Relaxed surfaces of FeNiP (Pnma)

Miller indices refer to the conventional cell with roughly a = 5.7 Å, b = 3.5 Å, c = 6.7 Å. A slab's termination, or an adsorbate's site, needn't be the most stable one. Unless it was free, the lattice is the bulk crystal's, which may come from another functional.

A (210) slab (32 Fe, 32 Ni and 32 P atoms), relaxed in r2SCAN:
96
Lattice="9.0319 0 0 0.0116 13.3545 0 0 0 21.8844" pbc="T T F"
P 6.926 2.496 6.948
P 6.932 9.173 6.948
P 2.409 0.863 6.962
P 2.415 7.54 6.962
Fe 0.373 2.105 7.349
Fe 0.378 8.782 7.349
Fe 4.895 1.259 7.356
Fe 4.9 7.936 7.356
Ni 7.378 0.429 7.531
Ni 7.384 7.106 7.531
Ni 2.885 2.905 7.584
Ni 0.768 6.236 7.636
Ni 2.89 9.582 7.584
Ni 0.774 12.913 7.636
Ni 5.245 3.752 7.714
Ni 5.251 10.429 7.714
P 1.129 4.167 8.01
Fe 3.289 5.594 8.02
P 5.664 5.843 8.013
P 1.134 10.844 8.01
Fe 3.295 12.272 8.02
P 5.67 12.52 8.013
Fe 7.752 4.419 8.069
Fe 7.758 11.096 8.069
P 8.782 0.791 9.168
P 8.788 7.468 9.168
P 4.252 2.559 9.267
P 4.258 9.236 9.267
Fe 2.121 1.1 9.409
Fe 6.652 2.16 9.403
Fe 2.127 7.777 9.409
Fe 6.658 8.837 9.403
Ni 4.674 0.405 9.768
Ni 0.186 2.934 9.756
Ni 4.68 7.082 9.768
Ni 0.192 9.611 9.756
Ni 2.499 3.813 9.885
Ni 7.051 6.21 9.856
Ni 2.505 10.49 9.885
Ni 7.057 12.887 9.856
Fe 5.098 4.455 10.283
Fe 0.568 5.618 10.327
Fe 5.104 11.132 10.283
Fe 0.574 12.296 10.327
P 7.47 4.136 10.414
P 7.476 10.813 10.414
P 2.941 5.868 10.453
P 2.946 12.545 10.453
P 6.097 0.81 11.431
P 6.103 7.487 11.431
P 1.567 2.542 11.471
P 1.573 9.219 11.471
Fe 8.469 1.059 11.557
Fe 3.939 2.222 11.602
Fe 8.475 7.736 11.557
Fe 3.945 8.9 11.602
Ni 1.986 0.467 12.028
Ni 6.538 2.865 12
Ni 1.992 7.144 12.028
Ni 6.544 9.542 12
Ni 8.851 3.744 12.129
Ni 4.364 6.273 12.116
Ni 8.857 10.421 12.129
Ni 4.369 12.95 12.116
Fe 2.386 4.517 12.481
Fe 6.916 5.578 12.476
Fe 2.391 11.195 12.481
Fe 6.922 12.255 12.476
P 4.785 4.119 12.617
P 4.791 10.796 12.617
P 0.255 5.887 12.716
P 0.261 12.564 12.716
Fe 1.286 2.258 13.815
Fe 1.292 8.936 13.815
P 3.374 0.834 13.872
Fe 5.749 1.083 13.864
P 7.909 2.511 13.874
P 3.379 7.511 13.872
Fe 5.754 7.76 13.864
P 7.915 9.188 13.874
Ni 8.269 0.441 14.249
Ni 3.793 2.925 14.171
Ni 8.275 7.118 14.249
Ni 3.799 9.602 14.171
Ni 6.153 3.773 14.3
Ni 6.159 10.45 14.3
Ni 1.659 6.248 14.353
Ni 1.665 12.925 14.353
Fe 8.665 4.573 14.536
Fe 4.143 5.419 14.528
Fe 8.671 11.25 14.536
Fe 4.149 12.096 14.528
P 2.112 4.181 14.937
P 6.628 5.814 14.922
P 2.117 10.858 14.937
P 6.634 12.492 14.922

A (210) slab with F added as an adsorbate (1 F, 32 Fe, 32 Ni and 32 P atoms, net moment 0.8 μB), relaxed in r2SCAN with the first 48 atoms held:
97
Lattice="9.0319 0 0 0.0116 13.3545 0 0 0 21.8844" pbc="T T F"
P 2.409 0.863 5.712
P 6.926 2.496 5.698
P 2.415 7.54 5.712
P 6.932 9.173 5.698
Fe 4.895 1.259 6.106
Fe 0.373 2.105 6.099
Fe 4.9 7.936 6.106
Fe 0.378 8.782 6.099
Ni 7.378 0.429 6.281
Ni 2.885 2.905 6.334
Ni 7.384 7.106 6.281
Ni 2.89 9.582 6.334
Ni 0.768 6.236 6.386
Ni 0.774 12.913 6.386
Ni 5.245 3.752 6.464
Ni 5.251 10.429 6.464
P 1.129 4.167 6.76
Fe 7.752 4.419 6.819
Fe 3.289 5.594 6.77
P 5.664 5.843 6.763
P 1.134 10.844 6.76
Fe 7.758 11.096 6.819
Fe 3.295 12.272 6.77
P 5.67 12.52 6.763
P 8.782 0.791 7.918
P 8.788 7.468 7.918
P 4.252 2.559 8.017
P 4.258 9.236 8.017
Fe 2.121 1.1 8.159
Fe 6.652 2.16 8.153
Fe 2.127 7.777 8.159
Fe 6.658 8.837 8.153
Ni 4.674 0.405 8.518
Ni 0.186 2.934 8.506
Ni 4.68 7.082 8.518
Ni 0.192 9.611 8.506
Ni 2.499 3.813 8.635
Ni 7.051 6.21 8.606
Ni 2.505 10.49 8.635
Ni 7.057 12.887 8.606
Fe 5.098 4.455 9.033
Fe 5.104 11.132 9.033
Fe 0.568 5.618 9.077
Fe 0.574 12.296 9.077
P 7.47 4.136 9.164
P 2.941 5.868 9.203
P 7.476 10.813 9.164
P 2.946 12.545 9.203
P 6.103 0.814 10.167
P 1.573 2.532 10.228
P 6.107 7.485 10.18
P 1.58 9.22 10.22
Fe 3.946 2.216 10.344
Fe 8.481 7.729 10.308
Fe 3.946 8.892 10.346
Fe 8.494 1.061 10.357
Ni 6.533 2.872 10.734
Ni 6.548 9.543 10.745
Ni 2 0.48 10.825
Ni 1.99 7.142 10.778
Ni 8.866 3.729 10.879
Ni 4.361 6.273 10.858
Ni 8.865 10.42 10.868
Ni 4.386 12.933 10.852
Fe 2.376 4.513 11.238
Fe 6.92 5.573 11.224
Fe 2.378 11.213 11.249
Fe 6.956 12.275 11.272
P 4.771 4.125 11.359
P 4.79 10.788 11.359
P 0.264 5.874 11.474
P 0.286 12.558 11.491
P 3.449 0.822 12.57
Fe 5.788 1.057 12.587
P 7.827 2.523 12.586
P 3.382 7.517 12.604
Fe 5.756 7.754 12.599
Fe 1.295 8.938 12.566
P 7.92 9.175 12.606
Fe 1.246 2.34 12.749
Ni 3.779 2.923 12.91
Ni 3.806 9.603 12.914
Ni 6.12 3.796 13.048
Ni 8.276 7.111 12.999
Ni 6.158 10.419 13.045
Ni 8.23 0.439 13.056
Ni 1.662 6.265 13.111
Ni 1.714 12.895 13.177
Fe 8.647 4.559 13.262
Fe 4.154 5.442 13.273
Fe 8.661 11.229 13.256
Fe 4.215 12.095 13.293
P 2.175 4.241 13.737
P 6.625 5.822 13.678
P 2.138 10.831 13.691
P 6.62 12.448 13.717
F 0.899 1.062 14.28

A (210) slab with F added as an adsorbate (1 F, 32 Fe, 32 Ni and 32 P atoms, net moment 0.3 μB), relaxed in r2SCAN with the first 48 atoms held:
97
Lattice="9.0319 0 0 0.0116 13.3545 0 0 0 21.8844" pbc="T T F"
P 2.409 0.863 5.712
P 6.926 2.496 5.698
P 2.415 7.54 5.712
P 6.932 9.173 5.698
Fe 4.895 1.259 6.106
Fe 0.373 2.105 6.099
Fe 4.9 7.936 6.106
Fe 0.378 8.782 6.099
Ni 7.378 0.429 6.281
Ni 2.885 2.905 6.334
Ni 7.384 7.106 6.281
Ni 2.89 9.582 6.334
Ni 0.768 6.236 6.386
Ni 0.774 12.913 6.386
Ni 5.245 3.752 6.464
Ni 5.251 10.429 6.464
P 1.129 4.167 6.76
Fe 7.752 4.419 6.819
Fe 3.289 5.594 6.77
P 5.664 5.843 6.763
P 1.134 10.844 6.76
Fe 7.758 11.096 6.819
Fe 3.295 12.272 6.77
P 5.67 12.52 6.763
P 8.782 0.791 7.918
P 8.788 7.468 7.918
P 4.252 2.559 8.017
P 4.258 9.236 8.017
Fe 2.121 1.1 8.159
Fe 6.652 2.16 8.153
Fe 2.127 7.777 8.159
Fe 6.658 8.837 8.153
Ni 4.674 0.405 8.518
Ni 0.186 2.934 8.506
Ni 4.68 7.082 8.518
Ni 0.192 9.611 8.506
Ni 2.499 3.813 8.635
Ni 7.051 6.21 8.606
Ni 2.505 10.49 8.635
Ni 7.057 12.887 8.606
Fe 5.098 4.455 9.033
Fe 5.104 11.132 9.033
Fe 0.568 5.618 9.077
Fe 0.574 12.296 9.077
P 7.47 4.136 9.164
P 2.941 5.868 9.203
P 7.476 10.813 9.164
P 2.946 12.545 9.203
P 6.102 0.805 10.186
P 1.572 2.538 10.222
P 6.105 7.491 10.18
P 1.571 9.215 10.215
Fe 8.48 1.043 10.314
Fe 3.944 2.223 10.349
Fe 8.483 7.731 10.308
Fe 3.938 8.912 10.355
Ni 1.99 0.467 10.805
Ni 6.544 2.861 10.752
Ni 1.999 7.157 10.787
Ni 6.542 9.545 10.755
Ni 8.856 3.739 10.879
Ni 4.365 6.28 10.865
Ni 8.863 10.407 10.87
Ni 4.373 12.952 10.883
Fe 2.374 11.204 11.131
Fe 2.383 4.522 11.231
Fe 6.92 5.578 11.221
Fe 6.94 12.24 11.242
P 4.788 4.122 11.366
P 4.782 10.802 11.369
P 0.267 5.881 11.47
P 0.283 12.541 11.485
P 3.377 0.831 12.643
Fe 5.759 1.084 12.615
Fe 1.291 2.254 12.574
P 7.91 2.514 12.631
P 3.379 7.529 12.631
Fe 5.742 7.773 12.615
Fe 1.292 8.969 12.631
P 7.91 9.198 12.628
Ni 3.794 2.928 12.919
Ni 3.734 9.639 12.919
Ni 8.288 0.445 13.002
Ni 6.156 3.781 13.048
Ni 8.277 7.128 12.985
Ni 1.661 6.263 13.112
Ni 6.128 10.439 13.061
Ni 1.705 12.859 13.119
Fe 8.67 4.575 13.286
Fe 4.146 5.428 13.273
Fe 8.654 11.25 13.256
Fe 4.154 12.095 13.298
P 2.119 4.193 13.684
P 6.632 5.825 13.663
P 6.646 12.486 13.665
P 2.166 10.878 13.879
F 2.004 10.609 15.468

A (110) slab (32 Fe, 32 Ni and 32 P atoms), relaxed in r2SCAN:
96
Lattice="9.4505 0 0 0.0203 9.456 0 0 0 26.081" pbc="T T F"
P 4.289 0.714 7.1
P 9.025 5.442 7.1
Ni 2.367 1.644 7.458
Ni 7.102 6.372 7.458
Fe 0.14 3.336 7.895
Fe 4.875 8.064 7.895
Fe 4.595 2.816 8.083
Fe 9.33 7.544 8.083
P 1.165 0.038 8.243
P 5.9 4.766 8.243
Ni 6.131 0.757 8.298
Ni 1.416 5.485 8.298
P 2.462 3.576 8.434
P 7.198 8.304 8.434
Ni 7.048 2.974 8.883
Ni 2.333 7.702 8.883
Fe 8.558 0.573 9.227
Fe 3.842 5.301 9.227
Fe 3.606 0.462 9.44
Fe 8.341 5.19 9.44
Ni 1.305 1.875 9.653
Ni 6.04 6.603 9.653
P 5.411 1.917 10.017
P 8.871 2.911 10.034
P 0.695 6.645 10.017
P 4.156 7.639 10.034
Ni 3.452 2.925 10.413
Ni 8.187 7.653 10.413
Fe 1.187 4.398 10.696
Fe 5.922 9.126 10.696
Fe 5.697 4.237 10.788
Fe 0.982 8.965 10.788
Ni 7.229 1.913 11.239
Ni 2.514 6.641 11.239
P 2.417 1.268 11.503
P 7.153 5.996 11.503
P 8.304 0.058 11.611
P 3.589 4.786 11.611
Ni 8.223 4.11 11.854
Ni 3.508 8.838 11.854
Fe 0.278 1.882 12.167
Fe 5.014 6.61 12.167
Fe 4.772 1.676 12.37
Fe 0.057 6.404 12.37
Ni 2.528 3.15 12.706
Ni 7.263 7.878 12.706
P 0.681 4.258 13.027
P 5.416 8.986 13.027
P 6.645 3.064 13.053
P 1.929 7.792 13.053
Ni 4.798 4.172 13.375
Ni 0.083 8.9 13.375
Fe 7.268 0.919 13.711
Fe 2.553 5.647 13.711
Fe 2.312 0.712 13.914
Fe 7.047 5.44 13.914
Ni 8.553 3.212 14.227
Ni 3.838 7.94 14.227
P 3.737 2.536 14.47
P 8.472 7.264 14.47
P 0.173 1.326 14.578
P 4.908 6.054 14.578
Ni 4.811 0.681 14.842
Ni 0.096 5.409 14.842
Fe 1.628 3.085 15.293
Fe 6.364 7.813 15.293
Fe 6.139 2.924 15.385
Fe 1.424 7.652 15.385
Ni 3.874 4.398 15.668
Ni 8.609 9.126 15.668
P 7.905 4.411 16.047
P 3.19 9.139 16.047
P 6.63 0.677 16.064
P 1.915 5.405 16.064
Ni 1.285 0.719 16.428
Ni 6.021 5.447 16.428
Fe 8.435 2.132 16.641
Fe 3.72 6.86 16.641
Fe 3.483 2.021 16.854
Fe 8.219 6.749 16.854
Ni 0.278 4.348 17.198
Ni 5.013 9.076 17.198
P 4.863 3.746 17.647
P 0.148 8.474 17.647
Ni 5.91 1.837 17.783
P 1.426 2.557 17.838
Ni 1.195 6.565 17.783
P 6.161 7.285 17.838
Fe 2.731 4.506 17.998
Fe 7.466 9.234 17.998
Fe 7.186 3.986 18.186
Fe 2.471 8.714 18.186
Ni 0.224 0.95 18.623
Ni 4.959 5.678 18.623
P 7.751 1.881 18.981
P 3.036 6.609 18.981

A (110) slab (32 Fe, 32 Ni and 32 P atoms), relaxed in r2SCAN with the first 34 atoms held:
96
Lattice="9.4505 0 0 0.0203 9.456 0 0 0 25.9034" pbc="T T F"
Ni 6.948 2.815 11.024
Ni 2.232 7.543 11.024
Fe 8.426 0.568 11.35
Fe 3.711 5.296 11.35
Fe 3.501 0.369 11.524
Fe 8.236 5.097 11.524
Ni 1.262 1.857 11.857
Ni 5.997 6.585 11.857
P 5.33 1.767 12.192
P 8.856 2.961 12.196
P 0.615 6.495 12.192
P 4.141 7.689 12.196
Ni 3.474 2.871 12.532
Ni 8.209 7.599 12.532
Fe 1.234 4.359 12.865
Fe 5.97 9.087 12.865
Fe 5.76 4.16 13.039
Fe 1.045 8.888 13.039
Ni 7.238 1.913 13.365
Ni 2.523 6.641 13.365
P 8.33 0.047 13.688
P 2.415 1.25 13.685
P 3.615 4.775 13.688
P 7.151 5.978 13.685
Ni 8.243 4.112 14.008
Ni 3.528 8.84 14.008
Fe 0.271 1.865 14.334
Fe 5.006 6.593 14.334
Fe 4.796 1.666 14.508
Fe 0.081 6.394 14.508
Ni 2.557 3.154 14.841
Ni 7.292 7.882 14.841
P 0.701 4.258 15.181
P 5.436 8.986 15.181
Fe 3.356 1.69 7.348
Fe 8.091 6.418 7.348
P 4.735 3.481 7.535
Ni 0.069 4.134 7.519
P 0.02 8.209 7.535
Ni 4.805 8.862 7.519
P 1.17 2.277 7.625
P 5.905 7.005 7.625
Ni 5.705 1.594 8.123
Ni 0.99 6.322 8.123
Fe 2.535 4.075 8.416
Fe 7.271 8.803 8.416
Fe 6.907 3.859 8.566
Fe 2.192 8.587 8.566
Ni 0.042 0.643 8.697
Ni 4.777 5.371 8.697
P 7.61 1.684 9.109
P 2.895 6.412 9.109
P 4.055 0.477 9.183
P 8.79 5.205 9.183
Ni 2.17 1.598 9.589
Ni 6.905 6.326 9.589
Fe 9.384 3.047 9.876
Fe 4.669 7.775 9.876
Fe 4.418 2.954 9.976
Fe 9.153 7.682 9.976
Ni 5.939 0.627 10.391
Ni 1.224 5.355 10.391
P 5.835 4.699 10.668
P 1.12 9.427 10.668
P 2.288 3.495 10.754
P 7.023 8.223 10.754
P 6.623 3.048 15.159
P 1.907 7.776 15.159
Ni 4.778 4.167 15.512
Ni 0.063 8.895 15.512
Fe 7.222 0.878 15.87
Fe 2.507 5.606 15.87
Fe 2.312 0.755 16.054
Fe 7.048 5.483 16.054
Ni 8.531 3.234 16.304
Ni 3.816 7.962 16.304
P 0.13 1.33 16.728
P 3.693 2.519 16.749
P 4.865 6.058 16.728
P 8.428 7.247 16.749
Ni 4.756 0.644 17.113
Ni 0.041 5.372 17.113
Fe 1.553 3.262 17.256
Fe 6.288 7.99 17.256
Fe 6.079 2.864 17.44
Fe 1.364 7.592 17.44
Ni 3.796 4.392 17.788
Ni 8.531 9.12 17.788
P 7.833 4.328 18.213
P 3.118 9.056 18.213
Ni 1.232 0.624 18.382
P 6.586 0.581 18.358
P 1.871 5.309 18.358
Ni 5.968 5.352 18.382
Fe 8.219 2.082 18.471
Fe 3.504 6.81 18.471

A (100) slab (32 Fe, 32 Ni and 32 P atoms), relaxed in r2SCAN with the first 36 atoms held:
96
Lattice="7.0044 0 0 0.015 13.3545 0 0 0 25.5439" pbc="T T F"
Ni 0.888 2.916 10.883
Ni 4.39 2.916 10.883
Ni 0.896 9.593 10.883
Ni 4.398 9.593 10.883
P 0.876 0.824 11.516
P 4.379 0.824 11.516
P 2.631 4.162 11.509
P 6.134 4.162 11.509
P 0.884 7.501 11.516
P 4.386 7.501 11.516
P 2.639 10.839 11.509
P 6.141 10.839 11.509
Ni 2.643 6.254 12.142
Ni 6.145 6.254 12.142
Ni 2.651 12.932 12.142
Ni 6.153 12.932 12.142
Fe 2.642 2.212 12.772
Fe 6.145 2.212 12.772
Fe 2.65 8.889 12.772
Fe 6.152 8.889 12.772
Fe 0.867 4.465 13.104
Fe 4.37 4.465 13.104
Fe 0.875 11.143 13.104
Fe 4.377 11.143 13.104
Ni 0.867 0.423 13.734
Ni 4.369 0.423 13.734
Ni 0.874 7.1 13.734
Ni 4.376 7.1 13.734
P 0.878 2.515 14.367
P 4.381 2.515 14.367
P 2.633 5.854 14.36
P 6.135 5.854 14.36
P 0.886 9.192 14.367
P 4.388 9.192 14.367
P 2.641 12.531 14.36
P 6.143 12.531 14.36
P 2.628 6.398 7.163
P 2.635 13.075 7.163
Fe 2.637 1.985 7.489
Fe 2.645 8.663 7.489
Fe 4.123 4.737 7.891
Fe 1.158 4.752 7.885
Fe 1.165 11.429 7.885
Fe 4.13 11.414 7.891
Ni 0.79 0.469 8.116
Ni 4.457 0.45 8.125
Ni 0.798 7.146 8.116
Ni 4.465 7.128 8.125
P 6.141 5.802 8.343
P 6.148 12.48 8.343
P 0.812 2.557 8.591
P 4.446 2.56 8.596
P 0.82 9.234 8.591
P 4.454 9.238 8.596
Ni 6.134 3.781 9.242
Ni 6.141 10.458 9.242
Ni 2.62 3.676 9.386
Ni 2.628 10.354 9.386
Fe 2.663 1.022 9.836
Fe 2.67 7.699 9.836
Fe 6.114 1.108 9.928
Fe 6.121 7.785 9.928
Fe 0.782 5.546 10.236
Fe 4.359 5.536 10.244
Fe 0.79 12.223 10.236
Fe 4.366 12.213 10.244
Ni 2.617 3.77 14.981
Ni 6.115 3.769 15.004
Ni 2.624 10.447 14.981
Ni 6.123 10.446 15.004
Fe 2.6 1.147 15.624
Fe 6.135 1.173 15.628
Fe 2.607 7.824 15.624
Fe 6.143 7.85 15.628
Fe 0.889 5.526 15.977
Fe 4.403 5.544 15.988
Fe 0.896 12.204 15.977
Fe 4.41 12.221 15.988
Ni 0.927 2.934 16.584
Ni 4.324 2.911 16.58
Ni 0.935 9.611 16.584
Ni 4.332 9.588 16.58
P 2.631 4.181 17.214
P 2.638 10.858 17.214
P 6.124 4.171 17.253
P 6.132 10.848 17.253
P 4.359 0.809 17.441
P 4.367 7.486 17.441
P 0.918 0.853 17.456
P 0.926 7.53 17.456
Ni 2.622 6.29 17.665
Ni 6.169 6.26 17.695
Ni 6.177 12.937 17.695
Ni 2.629 12.968 17.665
Fe 6.121 2.06 18.002
Fe 6.128 8.738 18.002

A (001) slab (16 Fe, 16 Ni and 16 P atoms), relaxed in r2SCAN:
48
Lattice="5.702 0 0 0 7.0044 0 0 0 26.4092" pbc="T T F"
Fe 2.746 2.652 7.223
Fe 2.746 6.154 7.223
P 4.287 0.895 7.312
P 4.287 4.397 7.312
Ni 0.845 0.895 7.822
Ni 0.845 4.397 7.822
Ni 4.935 2.651 8.584
Ni 4.935 6.153 8.584
P 1.4 2.65 9.007
P 1.4 6.152 9.007
Fe 3.091 0.896 9.366
Fe 3.091 4.398 9.366
Fe 0.111 0.898 10.42
Fe 0.111 4.401 10.42
P 4.248 2.635 10.689
P 4.248 6.137 10.689
Ni 2.028 2.643 11.101
Ni 2.028 6.145 11.101
Ni 3.616 0.876 11.976
Ni 3.616 4.378 11.976
P 1.397 0.887 12.344
P 1.397 4.39 12.344
Fe 5.506 2.623 12.643
Fe 5.506 6.126 12.643
Fe 2.655 2.649 13.766
Fe 2.655 6.151 13.766
P 4.248 0.883 14.065
P 4.248 4.385 14.065
Ni 0.765 0.894 14.433
Ni 0.765 4.396 14.433
Ni 4.878 2.629 15.308
Ni 4.878 6.131 15.308
P 1.397 2.637 15.721
P 1.397 6.14 15.721
Fe 2.962 0.871 15.989
Fe 2.962 4.374 15.989
Fe 0.24 0.874 17.043
Fe 0.24 4.376 17.043
P 4.251 2.622 17.402
P 4.251 6.125 17.402
Ni 2.084 2.621 17.825
Ni 2.084 6.124 17.825
Ni 3.696 0.875 18.588
Ni 3.696 4.377 18.588
P 1.436 0.875 19.098
P 1.436 4.377 19.098
Fe 5.597 2.62 19.187
Fe 5.597 6.122 19.187

A (101) slab (24 Fe, 24 Ni and 24 P atoms), relaxed in r2SCAN:
72
Lattice="7.0044 0 0 -3.4947 8.7806 0 0 0 26.0442" pbc="T T F"
P 0.882 2.705 7.001
P 4.385 2.705 7.001
Fe 2.634 0.977 7.292
Fe 6.136 0.977 7.292
Fe 0.888 4.918 7.761
Fe 4.39 4.918 7.761
Ni -0.864 7.165 7.874
Ni 2.639 7.165 7.874
P -2.611 8.402 7.951
P 0.892 8.402 7.951
Ni -0.872 3.28 8.333
Ni 2.63 3.28 8.333
Ni 0.89 1.63 9.068
Ni 4.393 1.63 9.068
P -0.877 5.389 9.189
P 2.625 5.389 9.189
Ni -2.634 6.753 9.575
Ni 0.869 6.753 9.575
Fe -0.859 8.713 10.042
Fe 2.643 8.713 10.042
Fe 0.884 4.073 10.2
Fe 4.386 4.073 10.2
P -0.87 2.218 10.315
P 2.632 2.218 10.315
Fe -0.876 6.025 11.433
Fe 2.626 6.025 11.433
P -2.623 7.928 11.407
P 0.879 7.928 11.407
Fe 0.862 1.434 11.733
Fe 4.364 1.434 11.733
Ni -0.86 3.42 12.137
Ni 2.643 3.42 12.137
P 0.886 4.771 12.461
P 4.388 4.771 12.461
Ni -0.875 8.46 12.714
Ni 2.628 8.46 12.714
Ni -2.605 6.773 13.33
Ni 0.897 6.773 13.33
P 2.631 1.682 13.583
P 6.134 1.682 13.583
Ni 0.875 3.033 13.907
Ni 4.377 3.033 13.907
Fe -0.847 5.018 14.311
Fe 2.655 5.018 14.311
Fe 0.891 0.428 14.611
Fe 4.393 0.428 14.611
P -0.856 7.306 14.637
P 2.646 7.306 14.637
P 0.885 4.234 15.729
P 4.387 4.234 15.729
Fe -0.869 2.38 15.844
Fe 2.634 2.38 15.844
Fe 0.882 6.52 16.002
Fe 4.384 6.52 16.002
Ni -0.846 8.48 16.469
Ni 2.656 8.48 16.469
P 0.892 1.064 16.855
P 4.394 1.064 16.855
Ni -0.875 4.823 16.977
Ni 2.627 4.823 16.977
Ni 0.887 3.173 17.711
Ni 4.39 3.173 17.711
P -0.869 6.831 18.093
P 2.633 6.831 18.093
Ni -2.616 8.068 18.17
Ni 0.886 8.068 18.17
Fe 2.63 1.535 18.284
Fe 6.132 1.535 18.284
Fe 0.884 5.476 18.752
Fe 4.386 5.476 18.752
P -0.867 3.748 19.043
P 2.635 3.748 19.043

A (111) slab (32 Fe, 32 Ni and 32 P atoms), relaxed in r2SCAN with the first 38 atoms held:
96
Lattice="7.5365 0 0 3.248 12.9832 0 0 0 24.8664" pbc="T T F"
P 3.445 4.313 10.513
P 7.213 4.307 10.509
P 5.069 10.805 10.513
P 8.837 10.798 10.509
Fe 5.178 2.776 10.695
Fe 6.802 9.268 10.695
Fe 2.358 2.232 11
Fe 3.982 8.724 11
P 0.323 0.702 11.185
P 4.092 0.695 11.182
P 1.947 7.193 11.185
P 5.716 7.187 11.182
Ni 3.796 6.168 11.744
Ni 5.42 12.66 11.744
Fe 1.41 4.989 11.899
Fe 3.034 11.48 11.899
Ni 7.509 2.743 12.074
Ni 9.133 9.234 12.074
Ni 5.94 0.782 12.345
Ni 7.564 7.274 12.345
Fe 6.127 5.028 12.521
Fe 7.751 11.519 12.521
Ni 3.741 3.848 12.676
Ni 5.365 10.34 12.676
P 1.821 2.83 13.238
P 5.589 2.824 13.235
P 3.445 9.322 13.238
P 7.213 9.315 13.235
Fe 3.554 1.293 13.42
Fe 5.178 7.784 13.42
Fe 0.734 0.749 13.725
Fe 2.358 7.241 13.725
P 4.092 5.703 13.907
P 7.86 5.71 13.911
P 5.716 12.195 13.907
P 9.484 12.202 13.911
Ni 2.172 4.685 14.469
Ni 3.796 11.177 14.469
Ni 5.308 0.171 7.403
Fe 7.597 1.341 7.396
Ni 6.932 6.662 7.403
Fe 9.221 7.833 7.396
P 8.797 5.633 7.638
P 10.421 12.124 7.638
P 5.026 5.69 7.711
P 6.65 12.181 7.711
P 5.66 2.174 8.214
Fe 6.779 4.249 8.157
P 7.284 8.665 8.214
Fe 8.403 10.74 8.157
P 1.938 2.198 8.366
Fe 3.997 3.725 8.378
P 3.562 8.689 8.366
Fe 5.621 10.217 8.378
Ni 3.773 1.184 8.998
Ni 5.397 7.675 8.998
Fe 3.085 6.345 9.072
Fe 4.709 12.836 9.072
Ni 1.607 4.193 9.291
Ni 3.231 10.685 9.291
Ni 7.549 2.248 9.637
Ni 9.173 8.74 9.637
Fe 7.801 6.485 9.795
Fe 9.425 12.977 9.795
Ni 5.363 5.364 9.977
Ni 6.987 11.856 9.977
Fe 7.249 3.533 14.691
Fe 8.873 10.024 14.691
Ni 5.91 1.281 14.808
Ni 7.534 7.773 14.808
Ni 5.939 5.79 15.106
Ni 7.563 12.282 15.106
Fe 4.552 3.624 15.175
Fe 6.176 10.115 15.175
Ni 2.187 2.399 15.434
Ni 3.811 8.89 15.434
P 4.013 1.37 16.061
P 7.785 1.437 16.127
Fe 3.626 6.39 16.078
P 5.637 7.862 16.061
P 9.409 7.928 16.127
Fe 5.25 12.882 16.078
Fe 8.295 5.813 16.372
Fe 9.919 12.305 16.372
P 2.581 4.311 16.711
P 4.205 10.802 16.711
Fe 5.867 2.273 17.126
Ni 8.2 3.391 17.065
Fe 7.491 8.764 17.126
Ni 9.824 9.882 17.065
Ni 4.628 4.574 17.307
Ni 6.252 11.065 17.307
Ni 6.264 6.427 17.511
Ni 7.888 12.918 17.511
P 6.611 4.366 18.062
P 8.235 10.857 18.062

A (013) slab (24 Fe, 24 Ni and 24 P atoms), relaxed in r2SCAN:
72
Lattice="5.702 0 0 0 12.4426 0 0 0 24.4679" pbc="T T F"
P 4.195 5.675 7.195
P 4.359 11.896 7.195
Fe 5.527 1.544 7.26
Fe 3.027 7.766 7.26
P 1.497 3.119 7.518
Ni 3.659 3.496 7.497
P 1.354 9.341 7.518
Ni 4.894 9.717 7.496
Ni 2.043 5.332 7.696
Ni 0.808 11.553 7.696
Fe 2.727 1.036 8.001
Fe 0.124 7.257 8.001
Fe 5.593 4.507 8.749
Fe 2.961 10.728 8.749
P 4.291 2.343 9.197
P 4.262 8.565 9.196
Ni 4.884 0.156 9.323
Ni 3.669 6.378 9.323
Ni 0.842 2.177 9.535
Ni 2.009 8.397 9.535
P 1.418 0.004 9.583
P 1.433 6.224 9.583
Fe 2.702 3.993 9.928
Fe 0.149 10.214 9.927
Fe 3.036 1.287 10.855
Fe 5.516 7.509 10.855
P 4.282 5.304 11.106
P 4.271 11.526 11.106
Ni 4.912 3.16 11.172
Ni 3.641 9.381 11.172
Ni 0.792 5.098 11.366
Ni 2.059 11.319 11.365
P 1.422 2.943 11.534
P 1.429 9.164 11.534
Fe 0.168 0.73 11.731
Fe 2.683 6.951 11.73
Fe 3.019 4.248 12.738
Fe 5.534 10.469 12.737
P 4.272 2.035 12.934
P 4.28 8.256 12.934
Ni 4.91 6.101 13.102
Ni 3.643 12.322 13.103
Ni 2.061 1.818 13.296
Ni 0.79 8.039 13.296
P 1.42 5.895 13.362
P 1.431 12.116 13.362
Fe 0.186 3.69 13.613
Fe 2.666 9.912 13.613
Fe 5.553 0.985 14.541
Fe 3 7.206 14.54
Ni 3.693 2.802 14.933
P 4.269 4.975 14.885
Ni 4.86 9.022 14.933
P 4.284 11.195 14.885
Ni 2.033 4.821 15.145
Ni 0.818 11.043 15.144
P 1.44 2.634 15.272
P 1.411 8.856 15.271
Fe 2.741 0.471 15.719
Fe 0.109 6.692 15.719
Fe 5.578 3.942 16.467
Fe 2.975 10.163 16.467
Ni 3.659 5.867 16.772
Ni 4.894 12.089 16.772
P 4.348 1.858 16.95
Ni 0.808 1.482 16.972
Ni 2.042 7.703 16.97
P 4.205 8.08 16.95
Fe 2.675 3.433 17.207
Fe 0.175 9.655 17.208
P 1.507 5.524 17.273
P 1.343 11.746 17.273
